Relaxed structures from a DFT study of an O vacancy holding one H in amorphous In-Zn oxide (In:Zn = 5:1)

They can include metastable forms and reference structures, such as a clean host or a free molecule. Learned potentials proposed many of the starting structures, and made any amorphous part.

A periodic cell (HIn60O101Zn12, charge +1), relaxed in r2SCAN:
174
Lattice="13.3101 0 0 0 13.3101 0 0 0 13.3101" pbc="T T T"
O 1.97 4.776 0.129
O 4.384 7.256 0.076
O 10.999 9.213 0.125
In 2.576 8.697 0.246
O 12.067 12.658 0.151
In 12.723 10.445 0.434
O 2.758 12.675 0.408
O 6.615 0.311 0.525
O 0.488 1.997 0.607
In 5.64 2.218 0.599
In 9.812 2.453 0.555
Zn 11.101 6.996 0.724
In 7.884 5.087 0.822
O 7.954 8.751 0.802
In 5.761 8.71 0.854
O 3.535 2.241 1.045
O 9.64 11.928 0.955
In 0.001 3.945 1.088
O 7.686 3.057 1.336
In 3.657 5.598 1.271
O 1.191 9.994 1.428
In 1.981 0.942 1.543
O 3.979 9.594 1.643
In 9.466 10.033 1.707
O 9.444 6.09 1.812
O 11.254 3.452 1.876
In 8.018 13.017 1.892
In 3.021 11.364 2.001
O 6.589 6.071 2.111
O 2.549 7.297 2.13
In 11.317 12.789 2.101
O 9.819 1.03 2.168
O 11.841 10.776 2.388
O 12.001 6.743 2.501
O 7.725 11.111 2.642
O 5.46 1.918 2.805
O 0.877 4.656 2.82
In 7.991 7.542 2.771
O 1.359 12.425 2.788
O 6.058 8.647 2.99
O 4.127 4.857 3.139
In 0.762 6.738 3.076
In 10.717 5.027 3.195
O 9.623 8.726 3.236
In 7.464 2.702 3.384
In 0.371 10.474 3.439
O 12.313 0.61 3.493
O 1.913 1.893 3.484
O 4.465 11.893 3.522
In 3.772 2.909 3.585
In 3.9 8.444 3.57
O 7.59 0.658 3.794
In 10.902 2.101 3.802
In 5.924 5.605 4.042
O 9.28 3.468 4.133
O 2.308 9.79 4.145
In 6.369 10.547 4.072
In 5.426 0.302 4.199
O 13.212 8.529 4.207
In 11.219 8.004 4.29
In 0.768 0.154 4.528
In 0.738 3.505 4.567
O 12.014 3.804 4.597
O 7.527 6.864 4.744
O 6.409 3.768 4.786
O 1.764 6.554 4.943
O 10.579 6.093 4.989
O 4.647 6.952 5.039
O 9.727 11.727 5.08
O 4.771 9.658 5.261
O 13.141 11.58 5.259
O 4.534 1.746 5.467
O 2.629 3.681 5.505
In 3.366 11.214 5.508
O 6.428 12.292 5.473
O 10.388 1.078 5.621
O 2.483 13.065 5.603
In 8.398 13.288 5.684
In 1.431 8.367 5.805
O 0.432 1.83 5.947
Zn 6.139 8.071 5.861
O 7.264 9.729 5.94
Zn 9.064 3.201 6.121
In 3.335 5.589 6.098
O 10.178 8.492 6.064
In 11.405 12.475 6.05
Zn 11.671 5.059 6.323
In 8.891 6.637 6.33
In 2.59 1.669 6.416
In 9.223 10.274 6.511
O 7.746 1.786 6.684
In 5.89 2.892 6.664
O 1.947 10.147 6.767
Zn 11.884 1.921 6.92
O 8.118 4.704 7.15
Zn 13.287 10.439 7.15
O 10.741 3.464 7.17
O 5.001 4.708 7.185
O 13.08 8.286 7.174
In 6.269 11.081 7.277
O 13.275 5.058 7.398
O 7.101 7.343 7.476
O 11.361 10.79 7.529
O 4.335 11.805 7.491
O 8.264 12.009 7.51
O 2.684 6.856 7.598
O 12.017 0.195 7.79
O 10.463 6.38 7.808
In 11.089 8.434 8.046
O 2.903 1.297 8.384
In 0.674 6.783 8.426
In 6.468 5.552 8.496
O 9.177 9.393 8.53
Zn 7.698 1.374 8.646
O 5.723 1.738 8.615
In 9.661 4.609 8.686
In 2.557 10.534 8.703
In 4.464 0.006 8.993
Zn 12.851 4.166 9.053
O 0.449 10.928 9.079
O 4.262 9.492 9.217
H 0.276 2.635 9.288
In 7.33 8.46 9.261
O 6.719 10.462 9.299
In 12.034 12.069 9.337
In 3.635 7.537 9.417
O 1.695 8.433 9.4
O 8.619 2.889 9.641
In 8.642 11.397 9.58
O 8.573 0.224 9.902
O 8.282 5.67 9.889
O 5.708 7.133 9.881
In 1.738 1.845 9.956
O 11.165 3.851 9.989
O 11.989 8.407 9.974
O 0.227 5.629 10.147
O 3.102 12.044 10.053
O 5.743 4.433 10.169
Zn 5.023 2.652 10.28
In 10.122 1.818 10.626
O 10.6 10.976 10.604
O 5.611 12.697 10.654
O 11.493 0.25 10.781
In 0.461 9.259 10.757
In 4.862 10.679 10.879
O 3.266 2.633 11.018
O 3.132 6.221 10.961
O 8.488 8.609 11.078
In 7.555 3.945 11.165
O 1.086 0.447 11.287
In 10.562 8.855 11.374
Zn 8.525 6.728 11.542
In 5.056 5.905 11.715
In 7.2 0.212 11.765
O 6.373 2.237 11.808
In 11.152 4.782 11.849
O 8.258 11.596 11.779
In 1.2 6.026 11.914
O 0.136 10.941 11.88
In 2.034 11.971 11.887
O 2.999 10.097 11.986
O 10.386 6.77 12.169
In 10.221 12.36 12.233
O 9.214 0.973 12.442
In 12.775 1.014 12.385
O 11.422 2.609 12.362
O 7.071 5.81 12.384
O 5.877 9.73 12.379
Zn 7.755 9.868 12.411
O 0.896 8.009 12.476
O 9.197 4.101 12.586
Zn 3.113 3.31 12.772
O 12.623 5.44 13.124
O 4.829 4.335 13.263

A periodic cell (HIn60O101Zn12, charge +1), relaxed in HSE06:
174
Lattice="13.3101 0 0 0 13.3101 0 0 0 13.3101" pbc="T T T"
O 4.406 7.273 0.111
O 10.972 9.225 0.127
O 12.045 12.656 0.119
O 2.025 4.787 0.152
In 2.566 8.703 0.262
In 12.704 10.445 0.437
O 2.719 12.665 0.399
O 6.63 0.315 0.525
O 0.485 1.987 0.6
In 5.653 2.208 0.596
In 9.806 2.444 0.554
In 7.866 5.08 0.833
Zn 10.957 7.115 0.795
O 7.929 8.778 0.819
O 3.575 2.182 0.939
In 5.74 8.75 0.872
O 9.633 11.936 0.964
In 0.027 3.934 1.082
In 3.682 5.61 1.276
O 7.673 3.06 1.352
O 1.167 9.989 1.427
In 2.008 0.965 1.514
O 3.952 9.602 1.67
In 9.402 10.069 1.728
O 9.417 6.086 1.829
O 11.25 3.466 1.852
In 8.02 13.03 1.895
In 3.027 11.386 1.989
O 6.599 6.06 2.139
In 11.332 12.813 2.07
O 9.823 1.031 2.16
O 2.548 7.297 2.155
O 11.852 10.818 2.375
O 11.996 6.734 2.485
O 7.712 11.139 2.669
O 5.438 1.913 2.816
O 0.841 4.666 2.828
In 7.968 7.546 2.777
O 1.38 12.431 2.781
O 6.05 8.662 2.994
O 4.139 4.848 3.133
In 0.761 6.737 3.083
In 10.73 5.019 3.181
O 9.641 8.695 3.173
O 12.341 0.649 3.431
In 7.459 2.699 3.388
In 0.366 10.495 3.417
O 1.955 1.916 3.45
O 4.47 11.904 3.512
In 3.883 8.45 3.583
In 3.801 2.925 3.651
O 7.588 0.665 3.791
In 10.905 2.096 3.794
O 9.283 3.447 4.126
In 5.924 5.603 4.054
In 6.34 10.563 4.076
In 5.42 0.305 4.199
O 13.175 8.542 4.174
O 2.277 9.79 4.168
In 11.198 7.989 4.282
In 0.769 0.155 4.5
In 0.746 3.478 4.543
O 12.024 3.783 4.582
O 7.53 6.866 4.747
O 6.398 3.76 4.777
O 10.581 6.082 4.973
O 1.77 6.608 4.967
O 4.649 6.948 5.036
O 9.714 11.708 5.114
O 4.746 9.669 5.237
O 13.136 11.604 5.228
O 4.531 1.745 5.481
O 2.623 3.691 5.513
In 3.352 11.216 5.524
O 6.43 12.306 5.466
O 10.408 1.04 5.59
O 2.49 13.07 5.57
In 1.372 8.432 5.749
In 8.402 13.284 5.676
O 0.451 1.814 5.917
Zn 6.148 8.069 5.857
O 7.238 9.746 5.944
Zn 9.061 3.207 6.119
In 3.341 5.601 6.11
O 10.17 8.489 6.051
In 11.404 12.437 6.055
Zn 11.675 5.033 6.312
In 8.894 6.627 6.328
In 2.583 1.653 6.417
In 9.203 10.257 6.523
O 7.747 1.781 6.68
In 5.893 2.882 6.666
O 1.945 10.154 6.789
Zn 11.869 1.889 6.906
O 10.74 3.447 7.17
O 5.035 4.702 7.174
O 8.136 4.709 7.157
O 13.091 8.288 7.18
Zn 13.292 10.435 7.201
In 6.283 11.111 7.279
O 13.269 5.071 7.391
O 7.115 7.338 7.477
O 11.368 10.772 7.53
O 4.353 11.805 7.491
O 8.265 12.012 7.511
O 2.753 6.789 7.671
O 12.005 0.166 7.78
O 10.45 6.385 7.798
In 11.089 8.418 8.039
O 2.88 1.267 8.379
In 0.741 6.776 8.374
In 6.48 5.554 8.499
O 9.183 9.385 8.521
O 5.708 1.72 8.608
Zn 7.69 1.379 8.651
In 9.68 4.606 8.687
In 2.543 10.5 8.734
In 4.443 13.298 8.997
Zn 12.866 4.222 9.081
O 0.436 10.931 9.11
In 7.334 8.469 9.245
H 0.28 2.64 9.315
O 4.256 9.496 9.275
O 6.733 10.459 9.278
In 12.018 12.061 9.338
O 1.709 8.45 9.395
In 3.655 7.538 9.457
In 8.628 11.403 9.583
O 8.648 2.878 9.651
O 8.544 0.215 9.913
O 8.3 5.64 9.893
O 5.737 7.136 9.877
In 1.738 1.841 9.955
O 11.175 3.911 10.009
O 11.958 8.422 9.982
O 0.35 5.665 10.099
O 3.08 12.029 10.055
O 5.772 4.44 10.173
Zn 5.028 2.668 10.268
In 10.11 1.803 10.647
O 10.576 10.986 10.602
O 5.586 12.689 10.659
O 11.478 0.245 10.768
In 0.447 9.207 10.763
In 4.829 10.693 10.916
O 3.257 2.669 10.975
O 3.186 6.244 11.005
O 8.49 8.597 11.068
In 7.567 3.934 11.163
O 1.077 0.45 11.286
In 10.549 8.864 11.379
Zn 8.547 6.712 11.526
In 5.093 5.911 11.736
In 7.183 0.201 11.762
O 6.383 2.234 11.803
O 8.249 11.593 11.78
In 11.127 4.771 11.89
In 1.24 5.996 11.91
O 0.138 10.886 11.892
In 2.001 11.961 11.882
O 3.003 10.122 12.034
O 10.393 6.769 12.212
In 10.198 12.362 12.23
O 11.386 2.571 12.346
O 9.198 0.962 12.447
In 12.767 1.013 12.375
O 7.096 5.804 12.389
O 5.86 9.773 12.413
Zn 7.734 9.853 12.388
O 0.94 7.978 12.462
O 9.186 4.088 12.605
Zn 3.154 3.335 12.744
O 12.724 5.314 13.008
O 4.862 4.353 13.274

A periodic cell (HIn60O101Zn12, charge +1), relaxed in r2SCAN:
174
Lattice="13.3101 0 0 0 13.3101 0 0 0 13.3101" pbc="T T T"
O 1.953 4.751 0.044
O 12.514 5.399 0.037
O 4.351 7.22 0.049
O 12.051 12.716 0.067
In 2.556 8.684 0.268
In 12.772 10.559 0.34
O 2.838 12.615 0.391
O 6.685 0.348 0.518
In 5.674 2.245 0.564
In 9.906 2.455 0.55
O 0.434 1.899 0.791
In 7.948 5.078 0.802
Zn 11.152 6.606 0.815
In 5.772 8.653 0.813
O 7.969 8.776 0.786
O 3.578 2.242 0.916
In 0.047 3.891 1.128
O 9.631 12.019 1.066
In 3.611 5.555 1.234
O 7.745 3.061 1.328
O 1.162 9.996 1.363
In 2.104 0.936 1.508
O 4.018 9.591 1.535
In 9.448 10.093 1.712
O 9.493 6.025 1.869
In 8.031 13.072 1.944
O 11.293 3.421 1.979
In 2.998 11.325 2.031
O 6.656 6.114 2.055
In 11.376 12.822 2.076
O 9.876 1.07 2.186
O 2.568 7.298 2.177
O 11.883 10.788 2.32
O 12.034 6.716 2.635
O 7.722 11.139 2.651
O 1.304 12.505 2.677
O 5.481 1.937 2.773
O 0.983 4.646 2.801
In 8.047 7.568 2.759
O 6.074 8.648 2.96
O 4.163 4.861 3.091
In 0.802 6.721 3.158
O 9.731 8.709 3.16
In 10.749 5.003 3.31
In 7.479 2.758 3.38
In 0.375 10.406 3.414
O 2.015 1.89 3.477
In 3.909 8.472 3.528
O 4.516 11.933 3.47
In 3.859 2.936 3.671
O 12.173 0.423 3.752
O 7.615 0.721 3.814
In 10.91 2.106 3.83
O 2.433 10.046 3.816
In 5.96 5.645 3.965
In 6.342 10.56 4.032
In 5.458 0.322 4.167
O 9.29 3.502 4.174
In 11.292 8 4.329
O 0.014 8.502 4.322
In 0.837 0.165 4.461
In 0.843 3.523 4.552
O 12.098 3.788 4.642
O 7.588 6.857 4.723
O 6.329 3.784 4.75
O 1.687 6.334 5.027
O 4.676 6.957 4.978
O 9.705 11.78 5.03
O 10.679 6.086 5.11
O 4.755 9.658 5.218
O 13.197 11.52 5.205
In 3.345 11.192 5.382
O 4.556 1.7 5.484
O 2.72 3.646 5.542
O 6.435 12.31 5.452
O 2.463 13.016 5.633
In 8.392 0.029 5.705
O 10.333 1.137 5.666
Zn 6.169 8.051 5.833
In 11.458 12.534 5.832
O 0.487 1.838 5.897
O 7.224 9.746 5.909
O 10.112 8.523 6.02
In 3.442 5.556 6.089
Zn 9.109 3.185 6.157
In 1.449 7.987 6.216
In 8.957 6.642 6.349
Zn 11.796 4.976 6.369
In 9.169 10.336 6.427
In 2.606 1.621 6.458
O 1.986 9.994 6.625
O 7.734 1.829 6.692
In 5.881 2.885 6.661
Zn 11.946 1.912 6.911
Zn 0.017 10.378 6.93
O 10.783 3.442 7.171
O 5.069 4.711 7.215
O 8.226 4.753 7.158
O 12.978 8.244 7.244
In 6.234 11.12 7.237
O 2.885 6.993 7.435
O 11.392 10.763 7.4
O 7.158 7.357 7.459
O 4.307 11.87 7.497
O 8.217 12.049 7.493
O 12.152 0.118 7.628
O 13.198 5.027 7.694
O 10.576 6.493 7.968
In 10.99 8.635 8.007
O 2.842 1.26 8.425
In 6.542 5.571 8.498
O 9.101 9.518 8.481
In 2.645 10.792 8.46
O 5.725 1.769 8.61
Zn 7.686 1.421 8.656
In 9.765 4.618 8.698
In 13.104 6.757 8.844
O 0.563 10.809 8.938
In 4.453 0.103 9.104
In 12.099 11.944 9.142
Zn 13.078 3.816 9.241
In 7.316 8.471 9.252
O 3.957 9.43 9.258
O 6.61 10.445 9.255
In 3.521 7.418 9.361
O 8.609 2.919 9.609
In 8.586 11.447 9.551
O 1.432 7.715 9.707
H 12.365 1.069 9.764
O 5.68 7.159 9.835
O 8.572 0.261 9.904
In 1.645 2.134 9.9
O 8.369 5.693 9.889
O 12.045 8.473 9.905
O 11.175 3.662 9.964
O 3.153 12.04 10.068
O 5.834 4.466 10.173
Zn 5.092 2.708 10.286
O 11.799 0.536 10.352
O 10.615 11.18 10.438
O 13.105 5.412 10.543
In 10.087 1.831 10.641
O 5.656 12.666 10.666
In 0.804 9.32 10.767
In 4.811 10.622 10.808
O 3.21 6.016 10.902
O 3.36 2.518 10.977
O 8.562 8.61 11.01
In 7.635 3.981 11.165
O 1.183 0.567 11.291
In 10.643 8.857 11.336
Zn 8.652 6.733 11.54
In 5.131 5.934 11.702
O 0.139 11.014 11.74
In 7.244 0.206 11.771
O 6.473 2.254 11.8
In 11.346 4.784 11.756
In 1.301 6.084 11.812
O 8.242 11.543 11.754
O 2.805 10.018 11.867
In 2.057 12.056 11.861
O 10.496 6.847 12.224
O 5.844 9.606 12.269
In 10.205 12.116 12.335
O 9.385 0.869 12.418
In 12.877 1.068 12.393
O 11.507 2.605 12.395
O 7.156 5.86 12.379
Zn 7.729 9.798 12.352
O 0.871 7.982 12.539
O 9.302 4.111 12.566
Zn 3.167 3.337 12.655
O 10.81 9.909 13.11
O 4.874 4.353 13.236

A periodic cell (HIn60O101Zn12, charge +1), relaxed in HSE06:
174
Lattice="13.3101 0 0 0 13.3101 0 0 0 13.3101" pbc="T T T"
O 12.508 5.366 0.048
O 1.97 4.757 0.081
O 4.374 7.237 0.072
O 12.036 12.73 0.057
In 2.554 8.696 0.285
In 12.761 10.578 0.344
O 2.817 12.604 0.394
O 6.709 0.346 0.507
In 9.91 2.442 0.544
In 5.689 2.224 0.565
O 0.478 1.932 0.752
In 7.953 5.062 0.81
Zn 11.147 6.573 0.833
In 5.757 8.701 0.817
O 7.944 8.791 0.78
O 3.615 2.182 0.851
O 9.626 12.002 1.064
In 0.054 3.895 1.159
In 3.635 5.574 1.239
O 7.721 3.058 1.34
O 1.142 9.993 1.359
In 2.118 0.944 1.497
O 3.999 9.6 1.547
In 9.4 10.092 1.703
O 9.493 5.994 1.88
In 8.03 13.065 1.941
O 11.294 3.402 1.987
In 2.989 11.334 2.038
O 6.682 6.087 2.08
In 11.367 12.823 2.062
O 9.868 1.061 2.168
O 2.565 7.297 2.191
O 11.899 10.814 2.31
O 12.038 6.68 2.65
O 7.709 11.146 2.663
O 1.329 12.529 2.669
O 5.463 1.924 2.786
O 0.949 4.66 2.84
In 8.036 7.557 2.755
O 6.067 8.652 2.951
O 4.18 4.848 3.078
O 9.729 8.687 3.109
In 0.803 6.734 3.194
In 10.757 4.979 3.321
In 7.473 2.741 3.38
In 0.363 10.389 3.41
O 2.041 1.909 3.455
In 3.896 8.468 3.531
O 4.522 11.935 3.466
O 12.191 0.442 3.701
In 3.873 2.946 3.7
O 7.608 0.711 3.806
In 10.906 2.089 3.821
O 2.416 10.054 3.81
In 5.967 5.636 3.97
In 6.319 10.566 4.031
In 5.447 0.319 4.173
O 9.289 3.472 4.167
In 11.266 7.983 4.307
O 13.277 8.504 4.295
In 0.833 0.148 4.449
In 0.839 3.476 4.537
O 6.334 3.775 4.742
O 12.1 3.759 4.657
O 7.59 6.86 4.721
O 1.75 6.42 5.035
O 4.69 6.945 4.971
O 10.666 6.077 5.1
O 9.695 11.765 5.059
O 4.731 9.657 5.187
O 13.194 11.53 5.19
In 3.329 11.18 5.373
O 6.429 12.316 5.45
O 4.556 1.708 5.491
O 2.706 3.656 5.544
O 10.343 1.102 5.641
O 2.481 13.015 5.597
In 8.389 0.022 5.697
Zn 6.177 8.044 5.825
In 11.451 12.498 5.844
O 0.507 1.808 5.877
O 7.192 9.761 5.916
O 10.101 8.525 5.998
In 3.459 5.556 6.094
Zn 9.101 3.191 6.154
In 8.949 6.634 6.348
In 1.483 7.979 6.303
In 2.607 1.605 6.448
Zn 11.78 4.98 6.386
In 9.143 10.319 6.428
O 1.997 9.993 6.643
O 7.734 1.82 6.687
In 5.89 2.881 6.66
Zn 11.922 1.888 6.886
Zn 0.023 10.373 6.94
O 10.775 3.433 7.178
O 5.091 4.703 7.209
O 8.217 4.748 7.164
O 12.982 8.241 7.249
In 6.238 11.146 7.244
O 11.402 10.75 7.399
O 2.932 6.972 7.465
O 7.159 7.352 7.465
O 4.312 11.867 7.513
O 8.212 12.049 7.488
O 12.137 0.101 7.615
O 13.167 5.088 7.727
O 10.507 6.5 7.94
In 10.983 8.622 7.984
O 2.84 1.251 8.411
In 6.543 5.575 8.508
O 9.106 9.522 8.467
In 2.646 10.799 8.475
O 5.716 1.767 8.609
Zn 7.681 1.429 8.662
In 9.756 4.618 8.697
In 13.124 6.794 8.892
O 0.571 10.841 8.941
In 4.447 0.104 9.099
In 12.098 11.945 9.131
In 7.323 8.481 9.235
O 6.627 10.447 9.246
Zn 13.079 3.85 9.252
O 3.96 9.452 9.28
In 3.542 7.443 9.38
In 8.596 11.456 9.541
O 8.625 2.909 9.628
O 1.454 7.806 9.642
H 12.369 1.086 9.754
O 5.695 7.169 9.838
O 8.556 0.257 9.906
In 1.639 2.122 9.885
O 8.363 5.665 9.894
O 12.01 8.455 9.892
O 11.166 3.704 9.978
O 3.153 12.048 10.078
O 5.841 4.478 10.183
O 11.797 0.556 10.332
Zn 5.083 2.725 10.283
O 10.613 11.219 10.422
In 10.096 1.832 10.65
O 13.136 5.439 10.573
O 5.646 12.675 10.66
In 0.86 9.331 10.805
In 4.812 10.645 10.81
O 3.334 2.575 10.945
O 3.217 6.078 10.931
O 8.57 8.593 10.994
In 7.635 3.968 11.169
O 1.173 0.568 11.289
In 10.647 8.824 11.346
Zn 8.647 6.715 11.53
In 5.14 5.935 11.715
O 8.245 11.541 11.74
In 7.243 0.202 11.758
O 6.472 2.251 11.803
In 11.351 4.779 11.767
O 0.156 11.001 11.76
In 1.325 6.054 11.854
O 2.799 10.028 11.879
In 2.054 12.068 11.863
O 10.494 6.826 12.228
O 5.829 9.66 12.287
Zn 7.718 9.788 12.316
In 10.196 12.112 12.327
O 9.39 0.863 12.408
In 12.88 1.076 12.393
O 11.498 2.59 12.386
O 7.163 5.834 12.388
O 0.919 7.959 12.525
O 9.296 4.088 12.58
Zn 3.18 3.337 12.659
O 10.816 9.909 13.087
O 4.863 4.371 13.236

A periodic cell (HIn60O101Zn12, charge +1), relaxed in r2SCAN:
174
Lattice="13.3101 0 0 0 13.3101 0 0 0 13.3101" pbc="T T T"
O 12.52 5.431 0.02
O 4.358 7.212 0.043
O 1.969 4.735 0.076
O 10.972 9.409 0.054
O 12.116 12.677 0.097
In 2.55 8.674 0.275
In 12.737 10.519 0.339
O 2.774 12.626 0.348
O 6.654 0.339 0.529
In 9.883 2.479 0.533
O 0.522 1.961 0.558
In 5.687 2.258 0.579
In 7.976 5.114 0.792
Zn 11.171 6.744 0.759
In 5.779 8.658 0.789
O 7.967 8.774 0.766
O 9.671 11.959 0.931
O 3.555 2.251 1.093
In 0.027 3.89 1.098
In 3.629 5.565 1.246
O 7.762 3.09 1.317
O 1.154 10.005 1.343
In 2.005 0.906 1.49
O 4.016 9.597 1.513
In 9.525 10.043 1.666
O 9.514 6.071 1.855
In 8.072 13.037 1.881
O 11.298 3.419 1.965
In 2.996 11.332 1.999
In 11.37 12.807 2.05
O 6.664 6.105 2.071
O 9.866 1.044 2.152
O 2.574 7.298 2.182
O 11.873 10.794 2.365
O 12.037 6.746 2.621
O 7.792 11.132 2.648
O 1.322 12.486 2.697
O 5.545 1.973 2.774
O 0.955 4.645 2.784
In 8.037 7.583 2.766
O 6.074 8.671 2.937
O 4.177 4.837 3.103
In 0.794 6.726 3.147
O 9.692 8.741 3.219
In 10.771 5.024 3.276
In 7.526 2.739 3.357
In 0.372 10.426 3.423
O 4.523 11.956 3.438
O 1.908 1.888 3.458
In 3.771 2.879 3.465
In 3.915 8.488 3.515
O 12.269 0.542 3.572
O 7.664 0.698 3.793
In 10.93 2.09 3.814
O 2.427 10.065 3.799
In 5.981 5.611 3.983
In 6.351 10.576 3.997
In 5.5 0.332 4.13
O 9.342 3.464 4.161
In 11.29 8.024 4.318
O 0.019 8.519 4.327
In 0.805 0.175 4.465
In 0.822 3.552 4.558
O 12.087 3.791 4.666
O 7.579 6.883 4.736
O 6.516 3.807 4.796
O 4.672 6.951 4.94
O 1.639 6.317 5.03
O 10.65 6.111 5.084
O 9.733 11.767 5.084
O 4.742 9.677 5.185
O 13.178 11.565 5.258
O 4.562 1.722 5.406
In 3.336 11.215 5.363
O 6.445 12.314 5.433
O 2.706 3.637 5.495
O 2.435 13.034 5.644
In 8.412 0.024 5.7
O 10.498 1.039 5.723
Zn 6.137 8.047 5.824
O 0.471 1.835 5.941
O 7.185 9.743 5.89
In 3.429 5.548 6.039
O 10.164 8.568 6.05
In 11.457 12.455 6.01
Zn 9.015 3.298 6.123
In 1.426 7.989 6.216
In 2.651 1.657 6.418
Zn 11.747 5.041 6.376
In 8.947 6.691 6.363
In 9.105 10.311 6.413
In 5.881 2.874 6.621
O 1.978 10.003 6.618
O 7.765 1.824 6.676
Zn 11.948 2.058 6.79
Zn 0.027 10.386 7.045
O 10.709 3.486 7.13
O 5.056 4.701 7.173
O 8.2 4.799 7.167
In 6.227 11.135 7.229
O 12.96 8.296 7.253
O 2.913 7.005 7.387
O 7.126 7.375 7.463
O 4.301 11.872 7.477
O 8.209 12.041 7.486
O 11.45 10.914 7.603
H 0.033 0.283 7.674
O 13.162 5.047 7.686
O 12.385 0.223 7.806
O 10.55 6.517 7.96
In 10.984 8.686 8.056
O 2.805 1.257 8.396
In 6.512 5.561 8.486
O 9.074 9.521 8.46
In 2.691 10.742 8.455
O 5.707 1.777 8.586
Zn 7.673 1.415 8.652
In 9.744 4.63 8.704
In 13.074 6.768 8.854
O 0.627 10.819 8.98
In 4.429 0.114 9.088
Zn 13.082 3.826 9.24
O 6.602 10.449 9.249
In 3.513 7.384 9.339
In 7.279 8.464 9.267
O 3.992 9.396 9.272
O 8.608 2.905 9.607
O 1.441 7.733 9.623
In 8.592 11.419 9.558
In 12.222 11.88 9.559
O 5.656 7.129 9.836
O 8.571 0.235 9.873
In 1.62 2.129 9.9
O 11.177 3.662 9.935
O 8.322 5.68 9.875
O 12.042 8.44 9.923
O 3.179 12.012 10.06
O 5.803 4.436 10.161
Zn 5.04 2.693 10.308
O 13.099 5.412 10.538
In 10.13 1.811 10.59
O 10.576 10.927 10.579
O 5.65 12.691 10.639
O 11.48 0.192 10.728
In 0.837 9.263 10.791
In 4.829 10.641 10.793
O 3.179 5.996 10.897
O 8.527 8.608 11.014
O 1.054 0.433 11.081
O 3.329 2.405 11.057
In 7.619 3.957 11.16
In 10.632 8.833 11.388
Zn 8.603 6.726 11.519
In 5.101 5.896 11.694
O 0.05 10.973 11.674
O 8.245 11.591 11.748
In 7.215 0.226 11.764
O 6.425 2.257 11.806
In 11.326 4.78 11.752
In 1.279 6.022 11.845
In 2.015 12.035 11.816
O 2.755 10.009 11.861
O 10.456 6.782 12.156
In 10.221 12.342 12.206
In 12.827 1.027 12.278
O 5.849 9.654 12.271
O 9.251 0.984 12.416
O 11.485 2.61 12.375
O 7.116 5.839 12.372
Zn 7.744 9.847 12.355
O 0.898 7.938 12.532
O 9.283 4.137 12.556
Zn 3.134 3.268 12.73
O 4.843 4.31 13.25
